Relaxed point defects in Sr2SnO4 (I4/mmm)

Each is one defect in a periodic cell, named by the atoms that it adds and removes. Nearby atoms may have rearranged, and its site needn't be the most stable one. Unless it was free, the lattice is the bulk crystal's, which may come from another functional.

K in place of one Sr atom (KO36Sn9Sr17, charge -1), loosely relaxed in r2SCAN:
63
Lattice="-6.0853 -6.0853 -6.311 -6.0853 6.0853 -6.311 6.0853 -6.0853 -6.311" pbc="T T T"
O -6.075 -6.045 -17.062
O -3.864 -3.935 -14.708
Sr -2.013 -6.078 -14.48
Sr -2.027 -2.059 -14.488
Sr -6.083 -1.999 -14.482
O -3.998 -6.089 -12.689
Sn -4.059 -4.062 -12.668
O -6.084 -3.979 -12.744
O -2.023 -8.119 -12.56
Sn 0.001 -8.112 -12.596
Sn 0.001 -4.065 -12.565
O -8.124 -2.028 -12.582
O -4.043 -2.027 -12.58
Sn -8.109 -0.005 -12.59
Sn -4.058 -0.004 -12.587
O -2.023 -4.067 -12.525
O 0.001 -6.088 -12.326
O -6.083 -0.012 -12.346
Sr -2.123 -6.099 -10.773
Sr -6.085 -2.119 -10.771
Sr -1.969 -1.976 -10.776
O -4.123 -8.04 -10.584
O -8.006 -4.123 -10.588
O -4.165 -4.124 -10.588
O -0.001 -8.383 -10.549
O 0.004 -3.826 -10.523
O -8.351 -0.027 -10.545
O -3.82 -0.026 -10.542
O -1.822 -6.073 -8.352
O 1.836 -6.07 -8.35
O -2.171 -2.186 -8.389
O 2.171 -2.185 -8.391
O -6.085 -1.796 -8.352
O -2.218 2.147 -8.398
O -6.084 1.863 -8.33
Sr 0.002 -4.08 -8.164
Sr -4.011 -4.029 -8.181
Sr 4.012 -4.035 -8.181
Sr -4.071 0.007 -8.169
K 0.001 -0.014 -8.224
Sr -4.056 4.02 -8.177
O -6.084 -4.046 -6.568
O -4.042 -6.082 -6.515
O 4.046 -6.082 -6.498
O 0.001 -2.105 -6.376
Sn -2.026 -2.032 -6.35
Sn 2.027 -2.03 -6.351
O -2.085 -0.004 -6.375
Sn -2.024 2.023 -6.358
O -6.083 4.041 -6.445
O -2.028 -4.068 -6.228
O 2.031 -4.066 -6.227
O -4.061 -2.033 -6.248
O -4.06 2.019 -6.215
Sr -4.115 -4.119 -4.464
Sr 4.118 -4.12 -4.466
Sr 0.002 -3.98 -4.463
Sr -3.961 -0.013 -4.463
Sr 0.001 -0.007 -4.546
Sr -4.111 4.109 -4.466
O -1.959 -1.957 -4.274
O -0.007 -0.083 -2.19
Sn 0.002 -0.003 -0.156

K in place of one Sr atom (KO36Sn9Sr17, charge +1), loosely relaxed in r2SCAN:
63
Lattice="-6.0853 -6.0853 -6.311 -6.0853 6.0853 -6.311 6.0853 -6.0853 -6.311" pbc="T T T"
O -6.084 -4.948 -17.209
O -3.893 -8.165 -14.732
K -6.084 -6.076 -14.687
O -3.852 -4.012 -14.714
Sr -2.148 -6.059 -14.483
Sr -10.075 -2.06 -14.526
Sr -6.085 -2.059 -14.505
Sr -2.093 -2.061 -14.525
O -6.083 -4.061 -12.747
Sn -4.076 -4.088 -12.671
O -2.017 -8.142 -12.568
O -4 -6.101 -12.604
Sn 0.001 -4.048 -12.575
O -8.03 -2.042 -12.621
O -4.138 -2.043 -12.619
O -2.029 -4.027 -12.547
O -10.173 -0.076 -12.437
O -1.995 -0.075 -12.436
O 0.002 -10.254 -12.239
O 0.003 -2.021 -11.896
Sr -2.031 -6.098 -10.771
Sr -9.872 -2.139 -10.786
Sr -2.287 -2.141 -10.787
Sr -6.091 -2.149 -10.735
O 0.001 -7.826 -10.599
O 0.004 -4.505 -10.577
O -8.028 -4.042 -10.59
O -4.142 -4.035 -10.591
O -7.967 0.017 -10.584
O -4.199 0.005 -10.583
O -2.257 -6.137 -8.383
O 2.259 -6.139 -8.383
O -2.191 -2.078 -8.422
O -2.229 2.072 -8.402
O -6.084 2.505 -8.263
Sr -4.028 -4.109 -8.177
Sr 0.001 -4.056 -8.201
Sr 4.032 -4.107 -8.177
O -6.084 -2.58 -8.246
Sr -3.936 0.029 -8.17
O -6.085 0.018 -6.812
O 0.002 -6.05 -6.607
O -2.053 -4.079 -6.375
O 2.055 -4.08 -6.376
O 0.001 -2.119 -6.423
Sn -2.014 -2.03 -6.382
Sn 2.017 -2.03 -6.381
Sn -2.007 2 -6.358
Sn -6.084 5.903 -6.352
Sn -2.01 -6.105 -6.343
Sn 2.013 -6.105 -6.342
O -4.065 -2.055 -6.26
Sn -6.084 -1.957 -6.309
O -2.082 -0.015 -6.292
O -4.054 2.059 -6.236
Sr -3.809 -3.966 -4.482
Sr 3.809 -3.969 -4.482
Sr -4.052 -0.019 -4.46
Sr 0.004 -0.045 -4.525
Sr 0.005 -3.992 -4.443
O -1.939 -2.086 -4.307
O 1.943 -2.087 -4.306
O -0.001 -0.103 -2.029
